Relaxed structures from a DFT study of these cases:
- a 2-atom Mo cluster on bare RuO2(110)
- a single Mo adatom on bare RuO2(110)
- a 3-atom Mo cluster on bare RuO2(110)
- a 4-atom Mo cluster on bare RuO2(110)
- a 5-atom Mo cluster on bare RuO2(110)
- a 6-atom Mo cluster on bare RuO2(110)

They can include metastable forms and reference structures, such as a clean host or a free molecule. Learned potentials proposed many of the starting structures, and made any amorphous part.

A slab (Mo4O72Ru36, net moment 4.4 μB), relaxed in RPBE with the first 36 atoms held:
112
Lattice="11.253 0 0 -4.1649 10.4539 0 0 0 27.3" pbc="T T F"
O 0 0 2
O 8.684 1.742 2
O 6.114 3.484 2
O 3.544 5.227 2
O 0.975 6.969 2
O -1.595 8.711 2
O 2.367 0.725 3.229
Ru 4.342 0.871 3.229
Ru 9.968 0.871 3.229
O 6.316 1.017 3.229
O -0.202 2.467 3.229
Ru 1.772 2.613 3.229
Ru 7.399 2.613 3.229
O 3.747 2.759 3.229
O 8.481 4.21 3.229
Ru -0.797 4.356 3.229
Ru 4.829 4.356 3.229
O 1.177 4.502 3.229
O 5.912 5.952 3.229
Ru 2.259 6.098 3.229
Ru 7.886 6.098 3.229
O -1.393 6.244 3.229
O 3.342 7.694 3.229
Ru -0.31 7.84 3.229
Ru 5.316 7.84 3.229
O 7.291 7.986 3.229
O 0.772 9.437 3.229
Ru -2.88 9.582 3.229
Ru 2.747 9.582 3.229
O 4.721 9.728 3.229
O 0 0 4.457
O 8.684 1.742 4.457
O 6.114 3.484 4.457
O 3.544 5.227 4.457
O 0.975 6.969 4.457
O -1.595 8.711 4.457
O 4.327 0.857 5.144
O 1.768 2.601 5.144
O -0.801 4.337 5.136
O 7.861 6.08 5.146
O 2.728 9.554 5.148
O 5.294 7.819 5.153
O 6.7 1.586 6.412
Ru 3.044 1.728 6.403
O -0.608 1.865 6.437
O 4.131 3.329 6.424
Ru 0.484 3.47 6.38
O 1.553 5.077 6.433
Ru 9.154 5.216 6.378
O -1.01 6.805 6.401
Ru 6.58 6.956 6.411
O 7.678 8.556 6.416
Ru 4.018 8.686 6.417
O 5.098 10.298 6.399
Ru 1.458 10.442 6.388
Ru 7.067 10.434 6.422
O 1.955 0.119 6.465
Ru 8.676 1.723 6.468
Ru 6.1 3.466 6.462
O 8.072 3.613 6.461
Ru 3.525 5.208 6.459
O 5.494 5.353 6.469
Ru 0.953 6.96 6.479
O 2.927 7.091 6.485
Ru -1.604 8.688 6.452
O 0.371 8.845 6.455
O -0.809 4.342 7.635
O 7.908 6.106 7.625
O 2.763 9.617 7.638
O 4.343 0.879 7.663
O 1.772 2.616 7.67
O 5.338 7.884 7.691
O 8.62 1.667 8.434
O 6.069 3.397 8.44
O 6.928 10.41 8.411
O 3.428 5.095 8.485
O 0.867 6.947 8.49
O -1.6 8.585 8.455
O 3.275 7.674 9.415
Ru -0.802 4.255 9.516
O 5.893 5.917 9.453
Ru -2.903 9.674 9.487
O 2.338 0.741 9.597
Ru 4.288 0.856 9.566
Ru 1.689 2.581 9.574
O -0.243 2.376 9.725
Ru 4.772 4.223 9.691
O 8.523 4.174 9.672
Ru 2.124 6.002 9.737
Ru 7.959 6.075 9.651
Ru 5.234 7.795 9.703
O 7.242 8.004 9.714
Ru 2.66 9.657 9.658
Ru 9.875 0.805 9.776
Ru 7.399 2.601 9.792
O -1.347 6.133 9.845
O 0.647 9.465 9.791
O 6.237 1.022 9.934
O 3.662 2.677 9.851
Ru -0.37 7.807 9.865
O 4.668 9.656 9.9
O 1.084 4.421 10.063
O 8.68 1.717 10.926
O 3.485 5.115 11.111
Mo 6.333 5.412 11.304
Mo 2.696 7.867 11.263
O 6.266 3.528 11.374
O 1.002 7.041 11.366
Mo 7.992 8.134 11.55
O -1.473 8.255 11.66
Mo 4.358 6.336 12.244
O 7.137 8.765 12.901

A slab (Mo4O72Ru36, net moment 8.8 μB), relaxed in r2SCAN+rVV10 with the first 36 atoms held:
112
Lattice="11.253 0 0 -4.1649 10.4539 0 0 0 27.3" pbc="T T F"
O 0 0 2
O 8.684 1.742 2
O 6.114 3.484 2
O 3.544 5.227 2
O 0.975 6.969 2
O -1.595 8.711 2
O 2.367 0.725 3.229
Ru 4.342 0.871 3.229
Ru 9.968 0.871 3.229
O 6.316 1.017 3.229
O -0.202 2.467 3.229
Ru 1.772 2.613 3.229
Ru 7.399 2.613 3.229
O 3.747 2.759 3.229
O 8.481 4.21 3.229
Ru -0.797 4.356 3.229
Ru 4.829 4.356 3.229
O 1.177 4.502 3.229
O 5.912 5.952 3.229
Ru 2.259 6.098 3.229
Ru 7.886 6.098 3.229
O -1.393 6.244 3.229
O 3.342 7.694 3.229
Ru -0.31 7.84 3.229
Ru 5.316 7.84 3.229
O 7.291 7.986 3.229
O 0.772 9.437 3.229
Ru -2.88 9.582 3.229
Ru 2.747 9.582 3.229
O 4.721 9.728 3.229
O 0 0 4.457
O 8.684 1.742 4.457
O 6.114 3.484 4.457
O 3.544 5.227 4.457
O 0.975 6.969 4.457
O -1.595 8.711 4.457
O 4.349 0.886 5.104
O 1.783 2.628 5.105
O -0.78 4.356 5.101
O 7.893 6.093 5.097
O 5.312 7.844 5.099
O 2.745 9.597 5.098
Ru 5.632 0.014 6.33
Ru 3.059 1.748 6.341
Ru 0.498 3.49 6.331
Ru 9.165 5.231 6.324
Ru 6.609 6.964 6.321
Ru 4.031 8.708 6.322
Ru 0.001 0.009 6.391
O 1.978 0.155 6.362
O 6.722 1.602 6.411
Ru 8.698 1.745 6.425
O -0.587 1.899 6.357
O 4.143 3.343 6.403
Ru 6.118 3.491 6.429
O 8.094 3.63 6.386
O 1.567 5.093 6.409
Ru 3.547 5.232 6.427
O 5.522 5.375 6.375
O -1.002 6.83 6.38
Ru 0.971 6.982 6.42
O 2.946 7.12 6.391
O 7.687 8.569 6.369
Ru -1.589 8.719 6.389
O 0.388 8.87 6.358
O 5.117 10.309 6.383
O 7.903 6.069 7.543
O 5.31 7.838 7.52
O 4.338 0.88 7.586
O 1.781 2.618 7.597
O -0.807 4.347 7.572
O 2.746 9.596 7.576
O 0.021 0.1 8.305
O -1.529 8.787 8.298
O 8.753 1.761 8.398
O 6.139 3.481 8.372
O 3.533 5.226 8.363
O 0.957 7.038 8.389
O 7.303 8.069 9.24
Ru 4.354 0.91 9.442
Ru -0.752 4.384 9.429
O 5.897 6.016 9.376
Ru 2.701 9.635 9.435
Ru 1.777 2.655 9.458
Ru 5.279 7.959 9.481
Ru -2.815 9.698 9.475
O 2.401 0.797 9.638
O 6.308 1.058 9.636
Ru 7.451 2.6 9.638
Ru 4.794 4.332 9.585
O 1.188 4.531 9.608
O -1.362 6.24 9.588
Ru 2.219 6.16 9.642
Ru 7.915 6.173 9.556
O 3.297 7.784 9.638
O 4.673 9.763 9.624
Ru 10.01 0.851 9.694
O -0.15 2.491 9.741
O 3.741 2.752 9.714
Ru -0.338 7.867 9.665
O 0.742 9.502 9.73
O 8.557 4.245 9.796
O 8.717 1.708 10.786
O 0.931 6.992 10.767
O 6.231 3.659 10.926
O -1.851 8.532 10.922
O 7.035 10.058 10.931
O 3.483 5.293 11.048
Mo 5.1 6.283 11.192
Mo 7.485 8.054 11.272
Mo 7.388 5.095 11.622
Mo 6.628 6.731 13.124

A slab (Mo4O72Ru36, net moment 5.7 μB), relaxed in RPBE with the first 36 atoms held:
112
Lattice="11.253 0 0 -4.1649 10.4539 0 0 0 27.3" pbc="T T F"
O 0 0 2
O 8.684 1.742 2
O 6.114 3.484 2
O 3.544 5.227 2
O 0.975 6.969 2
O -1.595 8.711 2
O 2.367 0.725 3.229
Ru 4.342 0.871 3.229
Ru 9.968 0.871 3.229
O 6.316 1.017 3.229
O -0.202 2.467 3.229
Ru 1.772 2.613 3.229
Ru 7.399 2.613 3.229
O 3.747 2.759 3.229
O 8.481 4.21 3.229
Ru -0.797 4.356 3.229
Ru 4.829 4.356 3.229
O 1.177 4.502 3.229
O 5.912 5.952 3.229
Ru 2.259 6.098 3.229
Ru 7.886 6.098 3.229
O -1.393 6.244 3.229
O 3.342 7.694 3.229
Ru -0.31 7.84 3.229
Ru 5.316 7.84 3.229
O 7.291 7.986 3.229
O 0.772 9.437 3.229
Ru -2.88 9.582 3.229
Ru 2.747 9.582 3.229
O 4.721 9.728 3.229
O 0 0 4.457
O 8.684 1.742 4.457
O 6.114 3.484 4.457
O 3.544 5.227 4.457
O 0.975 6.969 4.457
O -1.595 8.711 4.457
O 4.347 0.889 5.149
O 1.783 2.627 5.15
O -0.781 4.356 5.146
O 7.891 6.091 5.139
O 5.31 7.839 5.14
O 2.741 9.599 5.14
Ru 0.003 0.008 6.434
Ru 5.628 0.016 6.391
O 1.975 0.15 6.415
Ru 3.059 1.75 6.408
O -0.59 1.891 6.42
Ru 0.497 3.49 6.395
Ru 9.166 5.232 6.393
O 5.52 5.371 6.438
O -0.998 6.834 6.436
Ru 6.612 6.963 6.381
O 7.691 8.574 6.417
Ru -1.59 8.719 6.433
Ru 4.032 8.712 6.378
O 0.381 8.864 6.42
O 5.122 10.313 6.435
O 6.723 1.611 6.473
Ru 8.697 1.744 6.485
O 4.148 3.351 6.47
Ru 6.119 3.491 6.488
O 8.09 3.627 6.453
O 1.575 5.097 6.468
Ru 3.548 5.233 6.488
Ru 0.972 6.98 6.479
O 2.946 7.116 6.451
O 7.904 6.091 7.633
O 5.323 7.85 7.601
O 2.74 9.601 7.648
O 4.333 0.881 7.678
O 1.781 2.612 7.687
O -0.8 4.348 7.656
O 0.031 0.069 8.399
O -1.558 8.777 8.392
O 8.747 1.747 8.497
O 6.146 3.495 8.482
O 3.541 5.236 8.471
O 0.954 7.023 8.479
O 7.29 8.051 9.494
Ru 2.685 9.64 9.546
Ru 4.352 0.908 9.581
Ru 1.785 2.648 9.596
Ru -0.739 4.363 9.555
O 5.904 6.009 9.552
Ru 5.259 7.944 9.607
Ru -2.817 9.688 9.578
O 6.304 1.061 9.746
Ru 4.809 4.33 9.731
O 1.201 4.52 9.736
Ru 7.922 6.136 9.725
O -1.364 6.221 9.724
O 3.29 7.79 9.734
O 4.655 9.755 9.736
O 2.404 0.795 9.762
Ru 10 0.841 9.799
O -0.146 2.473 9.84
Ru 7.458 2.604 9.795
O 3.742 2.753 9.793
Ru 2.228 6.158 9.778
Ru -0.339 7.849 9.785
O 0.727 9.493 9.819
O 8.573 4.229 9.901
O 8.713 1.709 10.926
O 0.946 6.999 10.907
O 6.248 3.632 11.145
O -1.83 8.478 11.189
O 3.5 5.314 11.251
O 6.985 10.006 11.251
Mo 5.137 6.287 11.405
Mo 7.542 8.162 11.489
Mo 7.4 5.087 11.885
Mo 6.627 6.675 13.377

A slab (Mo5O72Ru36, net moment 2.8 μB), relaxed in PBEsol with the first 36 atoms held:
113
Lattice="11.253 0 0 -4.1649 10.4539 0 0 0 27.3" pbc="T T F"
O 0 0 2
O 8.684 1.742 2
O 6.114 3.484 2
O 3.544 5.227 2
O 0.975 6.969 2
O -1.595 8.711 2
O 2.367 0.725 3.229
Ru 4.342 0.871 3.229
Ru 9.968 0.871 3.229
O 6.316 1.017 3.229
O -0.202 2.467 3.229
Ru 1.772 2.613 3.229
Ru 7.399 2.613 3.229
O 3.747 2.759 3.229
O 8.481 4.21 3.229
Ru -0.797 4.356 3.229
Ru 4.829 4.356 3.229
O 1.177 4.502 3.229
O 5.912 5.952 3.229
Ru 2.259 6.098 3.229
Ru 7.886 6.098 3.229
O -1.393 6.244 3.229
O 3.342 7.694 3.229
Ru -0.31 7.84 3.229
Ru 5.316 7.84 3.229
O 7.291 7.986 3.229
O 0.772 9.437 3.229
Ru -2.88 9.582 3.229
Ru 2.747 9.582 3.229
O 4.721 9.728 3.229
O 0 0 4.457
O 8.684 1.742 4.457
O 6.114 3.484 4.457
O 3.544 5.227 4.457
O 0.975 6.969 4.457
O -1.595 8.711 4.457
O 4.329 0.846 5.114
O 1.776 2.586 5.111
O -0.797 4.346 5.105
O 7.877 6.094 5.105
O 5.29 7.832 5.111
O 2.727 9.561 5.114
O 6.694 1.574 6.306
Ru 3.058 1.726 6.334
Ru 0.48 3.468 6.312
Ru -2.08 5.23 6.307
Ru 6.589 6.955 6.312
Ru 4.015 8.706 6.333
Ru 1.445 10.428 6.334
O 1.959 0.128 6.39
Ru 8.656 1.734 6.354
O -0.624 1.873 6.378
O 4.14 3.33 6.364
Ru 6.117 3.455 6.355
O 8.081 3.62 6.352
O 1.573 5.069 6.357
Ru 3.541 5.211 6.382
O 5.516 5.339 6.379
O -0.999 6.824 6.371
Ru 0.973 6.946 6.413
O 2.939 7.093 6.392
O 7.672 8.564 6.356
Ru -1.615 8.702 6.413
O 0.358 8.826 6.425
O 5.106 10.305 6.364
Ru 7.076 10.444 6.38
O 1.768 2.614 7.536
O -0.767 4.365 7.502
O 7.884 6.13 7.502
O 5.317 7.835 7.535
O 4.35 0.862 7.575
O 2.735 9.586 7.575
O 8.509 1.646 8.286
O 6.084 3.287 8.287
O 3.512 5.213 8.34
O 7.09 10.42 8.337
O 1.001 6.916 8.375
O -1.656 8.718 8.373
O -0.166 2.441 9.262
O 8.474 4.201 9.316
O 5.873 5.978 9.265
O -1.404 6.228 9.277
Ru 9.828 0.796 9.363
Ru 1.842 2.583 9.449
Ru 4.814 4.203 9.374
Ru 5.259 7.894 9.446
Ru 4.356 0.774 9.458
Ru -0.749 4.36 9.498
Ru 7.87 6.145 9.498
Ru 2.648 9.56 9.458
O 2.409 0.709 9.575
Ru 7.339 2.526 9.63
O 1.267 4.446 9.629
Ru 2.305 6.085 9.636
O 3.31 7.725 9.574
Ru -0.341 7.798 9.553
O 7.203 8.051 9.629
O 0.718 9.36 9.584
Ru -2.909 9.623 9.639
O 3.762 2.664 9.724
O 4.623 9.707 9.718
O 6.275 0.957 9.906
O 0.745 6.727 10.903
O -1.737 8.413 10.904
O 3.96 5.564 11.042
O 0.181 0.503 11.053
Mo -0.557 2.216 11.121
Mo 5.833 5.527 11.125
O 8.765 2.235 11.327
O 6.546 3.736 11.32
Mo 8.527 4.263 11.257
Mo -0.503 5.54 11.821
Mo -2.39 6.821 11.817

A slab (Mo5O72Ru36, net moment 2.4 μB), relaxed in PBEsol with the first 36 atoms held:
113
Lattice="11.253 0 0 -4.1649 10.4539 0 0 0 27.3" pbc="T T F"
O 0 0 2
O 8.684 1.742 2
O 6.114 3.484 2
O 3.544 5.227 2
O 0.975 6.969 2
O -1.595 8.711 2
O 2.367 0.725 3.229
Ru 4.342 0.871 3.229
Ru 9.968 0.871 3.229
O 6.316 1.017 3.229
O -0.202 2.467 3.229
Ru 1.772 2.613 3.229
Ru 7.399 2.613 3.229
O 3.747 2.759 3.229
O 8.481 4.21 3.229
Ru -0.797 4.356 3.229
Ru 4.829 4.356 3.229
O 1.177 4.502 3.229
O 5.912 5.952 3.229
Ru 2.259 6.098 3.229
Ru 7.886 6.098 3.229
O -1.393 6.244 3.229
O 3.342 7.694 3.229
Ru -0.31 7.84 3.229
Ru 5.316 7.84 3.229
O 7.291 7.986 3.229
O 0.772 9.437 3.229
Ru -2.88 9.582 3.229
Ru 2.747 9.582 3.229
O 4.721 9.728 3.229
O 0 0 4.457
O 8.684 1.742 4.457
O 6.114 3.484 4.457
O 3.544 5.227 4.457
O 0.975 6.969 4.457
O -1.595 8.711 4.457
O 4.362 0.869 5.099
O 1.778 2.625 5.099
O -0.799 4.363 5.108
O 7.899 6.12 5.107
O 5.316 7.855 5.106
O 2.757 9.589 5.109
Ru 5.644 0.008 6.315
Ru 3.069 1.743 6.288
Ru 0.483 3.494 6.306
Ru -2.073 5.233 6.322
Ru 6.604 6.981 6.307
Ru 4.034 8.718 6.325
Ru 0.006 0.007 6.406
O 1.973 0.148 6.364
O 6.724 1.621 6.393
Ru 8.692 1.753 6.39
O -0.592 1.885 6.356
O 4.151 3.356 6.376
Ru 6.118 3.501 6.399
O 8.088 3.631 6.359
O 1.573 5.103 6.386
Ru 3.551 5.237 6.392
O 5.518 5.378 6.35
O -0.983 6.839 6.396
Ru 0.984 6.983 6.388
O 2.953 7.113 6.359
O 7.696 8.58 6.39
Ru -1.589 8.722 6.402
O 0.379 8.864 6.364
O 5.123 10.325 6.392
O 4.36 0.876 7.523
O 1.79 2.623 7.459
O 7.87 6.081 7.495
O 5.308 7.843 7.548
O -0.823 4.315 7.557
O 2.752 9.583 7.558
O 8.703 1.801 8.323
O 6.129 3.565 8.347
O 3.611 5.277 8.323
O 1.071 7.104 8.345
O -1.58 8.787 8.343
O 0.004 0.003 8.358
O 1.241 4.537 9.311
O -1.373 6.278 9.272
Ru 4.443 0.901 9.387
O -0.117 2.486 9.371
Ru 1.934 2.594 9.389
Ru 7.793 6.143 9.442
Ru 5.313 7.911 9.421
Ru 2.778 9.653 9.426
Ru 9.937 0.874 9.549
O 6.388 1.072 9.534
O 3.85 2.736 9.528
Ru 2.357 6.194 9.547
Ru -0.246 7.96 9.533
O 7.237 8.052 9.531
O 2.48 0.712 9.623
Ru 7.428 2.713 9.584
O 8.491 4.297 9.561
Ru -0.767 4.41 9.556
Ru 4.851 4.383 9.624
Ru -2.885 9.604 9.602
O 4.697 9.757 9.57
O 5.888 6.044 9.725
O 3.39 7.787 9.664
O 0.837 9.518 9.723
O 6.153 3.543 10.696
O 1.018 6.999 10.835
O 8.848 2.099 10.887
O 3.425 5.006 11.015
O 7.001 10.336 10.972
Mo 0.42 1.75 11.143
Mo -1.848 6.808 11.071
O -1.675 8.678 11.054
Mo 1.645 4.294 11.201
Mo -1.119 3.229 11.839
Mo 0.079 5.815 12.04

A slab (Mo5O72Ru36, net moment 2.8 μB), relaxed in PBEsol with the first 36 atoms held:
113
Lattice="11.253 0 0 -4.1649 10.4539 0 0 0 27.3" pbc="T T F"
O 0 0 2
O 8.684 1.742 2
O 6.114 3.484 2
O 3.544 5.227 2
O 0.975 6.969 2
O -1.595 8.711 2
O 2.367 0.725 3.229
Ru 4.342 0.871 3.229
Ru 9.968 0.871 3.229
O 6.316 1.017 3.229
O -0.202 2.467 3.229
Ru 1.772 2.613 3.229
Ru 7.399 2.613 3.229
O 3.747 2.759 3.229
O 8.481 4.21 3.229
Ru -0.797 4.356 3.229
Ru 4.829 4.356 3.229
O 1.177 4.502 3.229
O 5.912 5.952 3.229
Ru 2.259 6.098 3.229
Ru 7.886 6.098 3.229
O -1.393 6.244 3.229
O 3.342 7.694 3.229
Ru -0.31 7.84 3.229
Ru 5.316 7.84 3.229
O 7.291 7.986 3.229
O 0.772 9.437 3.229
Ru -2.88 9.582 3.229
Ru 2.747 9.582 3.229
O 4.721 9.728 3.229
O 0 0 4.457
O 8.684 1.742 4.457
O 6.114 3.484 4.457
O 3.544 5.227 4.457
O 0.975 6.969 4.457
O -1.595 8.711 4.457
O 4.33 0.879 5.107
O 1.759 2.622 5.113
O -0.798 4.355 5.126
O 7.899 6.089 5.113
O 5.328 7.832 5.107
O 2.747 9.582 5.107
Ru 5.612 0.01 6.308
Ru 3.046 1.75 6.325
Ru 6.612 6.962 6.325
Ru 4.047 8.701 6.308
O 1.973 0.143 6.369
O 6.713 1.611 6.37
Ru 8.687 1.748 6.353
O -0.59 1.875 6.371
O 4.142 3.342 6.369
Ru 0.483 3.488 6.35
Ru 6.106 3.492 6.391
O 8.075 3.631 6.371
O 1.584 5.081 6.371
Ru -2.078 5.224 6.35
Ru 3.553 5.22 6.392
O 5.516 5.37 6.368
O -1.005 6.836 6.37
Ru 0.971 6.964 6.353
O 2.946 7.1 6.37
O 7.686 8.569 6.369
Ru -1.605 8.717 6.392
O 0.367 8.848 6.369
O 5.127 10.317 6.369
Ru -4.155 10.449 6.392
O 4.319 0.887 7.523
O 5.34 7.824 7.523
O 2.747 9.583 7.483
O 1.773 2.613 7.577
O -0.797 4.356 7.605
O 7.886 6.098 7.577
O 8.772 1.872 8.261
O 0.885 6.837 8.261
O 0.077 0.007 8.365
O 6.093 3.558 8.364
O 3.566 5.153 8.364
O -1.671 8.704 8.364
O 6.322 1.028 9.246
O 3.337 7.682 9.244
O 0.763 9.428 9.245
O 4.729 9.737 9.246
Ru 10.027 0.958 9.441
Ru 7.458 2.701 9.44
Ru 2.2 6.01 9.442
Ru -0.37 7.753 9.441
Ru 2.746 9.582 9.432
Ru 4.31 0.892 9.533
Ru 1.78 2.608 9.456
Ru -0.797 4.355 9.502
Ru 7.878 6.103 9.456
Ru 5.349 7.819 9.534
O 2.366 0.749 9.689
O -0.167 2.503 9.68
O 3.724 2.752 9.689
O 8.502 4.255 9.68
Ru 4.829 4.356 9.665
O 1.157 4.456 9.68
O 5.935 5.959 9.691
O -1.427 6.208 9.679
O 7.293 7.963 9.69
Ru -2.879 9.583 9.666
O 8.47 1.427 10.947
O 1.186 7.279 10.944
O 5.966 3.081 11.08
O 3.684 5.627 11.063
O -1.273 8.993 11.066
O 6.77 10.171 11.075
Mo 6.412 1.244 11.164
Mo 3.246 7.475 11.163
Mo 0.604 9.264 11.163
Mo 4.896 9.898 11.164
Mo 2.75 9.582 12.606

A slab (Mo5O72Ru36, net moment 4.2 μB), relaxed in PBEsol with the first 36 atoms held:
113
Lattice="11.253 0 0 -4.1649 10.4539 0 0 0 27.3" pbc="T T F"
O 0 0 2
O 8.684 1.742 2
O 6.114 3.484 2
O 3.544 5.227 2
O 0.975 6.969 2
O -1.595 8.711 2
O 2.367 0.725 3.229
Ru 4.342 0.871 3.229
Ru 9.968 0.871 3.229
O 6.316 1.017 3.229
O -0.202 2.467 3.229
Ru 1.772 2.613 3.229
Ru 7.399 2.613 3.229
O 3.747 2.759 3.229
O 8.481 4.21 3.229
Ru -0.797 4.356 3.229
Ru 4.829 4.356 3.229
O 1.177 4.502 3.229
O 5.912 5.952 3.229
Ru 2.259 6.098 3.229
Ru 7.886 6.098 3.229
O -1.393 6.244 3.229
O 3.342 7.694 3.229
Ru -0.31 7.84 3.229
Ru 5.316 7.84 3.229
O 7.291 7.986 3.229
O 0.772 9.437 3.229
Ru -2.88 9.582 3.229
Ru 2.747 9.582 3.229
O 4.721 9.728 3.229
O 0 0 4.457
O 8.684 1.742 4.457
O 6.114 3.484 4.457
O 3.544 5.227 4.457
O 0.975 6.969 4.457
O -1.595 8.711 4.457
O 4.329 0.845 5.112
O 1.774 2.585 5.11
O -0.799 4.345 5.103
O 7.877 6.093 5.103
O 5.289 7.832 5.11
O 2.728 9.561 5.112
O 6.694 1.574 6.305
Ru 3.058 1.725 6.333
Ru 0.478 3.467 6.31
Ru -2.082 5.228 6.305
Ru 6.589 6.954 6.311
Ru 4.015 8.705 6.332
Ru 1.444 10.427 6.333
O 1.958 0.127 6.389
Ru 8.655 1.732 6.355
O -0.624 1.872 6.377
O 4.139 3.328 6.364
Ru 6.115 3.454 6.356
O 8.08 3.618 6.351
O 1.573 5.069 6.354
Ru 3.54 5.211 6.384
O 5.514 5.339 6.378
O -1 6.823 6.371
Ru 0.972 6.945 6.416
O 2.937 7.092 6.39
O 7.672 8.563 6.354
Ru -1.616 8.7 6.415
O 0.358 8.826 6.426
O 5.105 10.303 6.364
Ru 7.076 10.443 6.383
O 1.765 2.612 7.534
O -0.768 4.365 7.5
O 7.884 6.128 7.5
O 5.318 7.832 7.534
O 4.35 0.862 7.574
O 2.735 9.586 7.574
O 8.507 1.646 8.284
O 6.086 3.285 8.285
O 3.509 5.213 8.337
O 7.09 10.417 8.336
O 1 6.91 8.372
O -1.66 8.712 8.371
O -0.175 2.438 9.251
O 8.472 4.197 9.319
O 5.873 5.967 9.255
O -1.404 6.227 9.281
Ru 9.821 0.786 9.355
Ru 1.834 2.578 9.448
Ru 4.806 4.191 9.363
Ru 5.259 7.885 9.448
Ru 4.35 0.77 9.456
Ru -0.751 4.357 9.496
Ru 7.87 6.141 9.497
Ru 2.649 9.552 9.457
O 2.403 0.704 9.565
Ru 7.337 2.523 9.631
O 1.263 4.443 9.628
Ru 2.304 6.081 9.638
O 3.308 7.719 9.565
Ru -0.34 7.798 9.551
O 7.203 8.045 9.628
O 0.719 9.359 9.572
Ru -2.912 9.619 9.64
O 3.753 2.659 9.72
O 4.623 9.697 9.717
O 6.271 0.95 9.892
O 0.739 6.726 10.901
O -1.735 8.405 10.902
O 0.194 0.5 11.065
Mo -0.556 2.202 11.108
Mo 5.809 5.526 11.114
O 3.946 5.583 11.06
O 8.763 2.232 11.321
O 6.542 3.738 11.318
Mo 8.52 4.259 11.259
Mo -0.502 5.536 11.816
Mo -2.395 6.818 11.815

A slab (Mo5O72Ru36, net moment 4.2 μB), relaxed in PBEsol with the first 36 atoms held:
113
Lattice="11.253 0 0 -4.1649 10.4539 0 0 0 27.3" pbc="T T F"
O 0 0 2
O 8.684 1.742 2
O 6.114 3.484 2
O 3.544 5.227 2
O 0.975 6.969 2
O -1.595 8.711 2
O 2.367 0.725 3.229
Ru 4.342 0.871 3.229
Ru 9.968 0.871 3.229
O 6.316 1.017 3.229
O -0.202 2.467 3.229
Ru 1.772 2.613 3.229
Ru 7.399 2.613 3.229
O 3.747 2.759 3.229
O 8.481 4.21 3.229
Ru -0.797 4.356 3.229
Ru 4.829 4.356 3.229
O 1.177 4.502 3.229
O 5.912 5.952 3.229
Ru 2.259 6.098 3.229
Ru 7.886 6.098 3.229
O -1.393 6.244 3.229
O 3.342 7.694 3.229
Ru -0.31 7.84 3.229
Ru 5.316 7.84 3.229
O 7.291 7.986 3.229
O 0.772 9.437 3.229
Ru -2.88 9.582 3.229
Ru 2.747 9.582 3.229
O 4.721 9.728 3.229
O 0 0 4.457
O 8.684 1.742 4.457
O 6.114 3.484 4.457
O 3.544 5.227 4.457
O 0.975 6.969 4.457
O -1.595 8.711 4.457
O 4.33 0.879 5.106
O 1.758 2.623 5.112
O -0.797 4.356 5.126
O 7.9 6.089 5.112
O 5.328 7.832 5.106
O 2.747 9.582 5.106
Ru 5.612 0.01 6.306
Ru 3.047 1.75 6.323
Ru 6.612 6.962 6.323
Ru 4.046 8.701 6.307
O 1.972 0.142 6.367
O 6.713 1.611 6.365
Ru 8.688 1.748 6.354
O -0.589 1.876 6.37
O 4.142 3.343 6.367
Ru 0.483 3.488 6.351
Ru 6.106 3.491 6.392
O 8.075 3.631 6.37
O 1.584 5.08 6.37
Ru -2.078 5.224 6.351
Ru 3.553 5.22 6.393
O 5.516 5.369 6.367
O -1.005 6.836 6.37
Ru 0.971 6.963 6.354
O 2.946 7.1 6.366
O 7.686 8.569 6.367
Ru -1.604 8.717 6.392
O 0.367 8.848 6.366
O 5.127 10.317 6.366
Ru -4.155 10.449 6.392
O 4.318 0.887 7.521
O 5.34 7.824 7.521
O 2.747 9.583 7.482
O 1.773 2.613 7.575
O -0.797 4.356 7.605
O 7.885 6.098 7.575
O 8.768 1.866 8.26
O 0.889 6.843 8.259
O 0.076 0.006 8.363
O 6.092 3.557 8.363
O 3.566 5.154 8.363
O -1.671 8.705 8.362
O 6.322 1.027 9.244
O 3.337 7.682 9.243
O 0.763 9.427 9.243
O 4.729 9.737 9.244
Ru 10.027 0.958 9.438
Ru 7.458 2.701 9.437
Ru 2.2 6.01 9.439
Ru -0.37 7.753 9.438
Ru 2.746 9.581 9.432
Ru 4.312 0.891 9.532
Ru 1.782 2.607 9.455
Ru -0.797 4.355 9.505
Ru 7.877 6.105 9.455
Ru 5.347 7.82 9.533
O 2.367 0.748 9.684
O -0.167 2.503 9.664
O 3.726 2.751 9.684
O 8.502 4.256 9.663
Ru 4.829 4.356 9.663
O 1.157 4.455 9.664
O 5.933 5.96 9.685
O -1.428 6.207 9.663
O 7.292 7.964 9.685
Ru -2.879 9.583 9.662
O 8.47 1.427 10.947
O 1.185 7.279 10.944
O 5.966 3.081 11.078
O 3.684 5.627 11.061
O -1.274 8.992 11.064
O 6.77 10.171 11.073
Mo 6.412 1.245 11.162
Mo 3.246 7.474 11.161
Mo 0.603 9.263 11.161
Mo 4.897 9.899 11.161
Mo 2.749 9.582 12.602
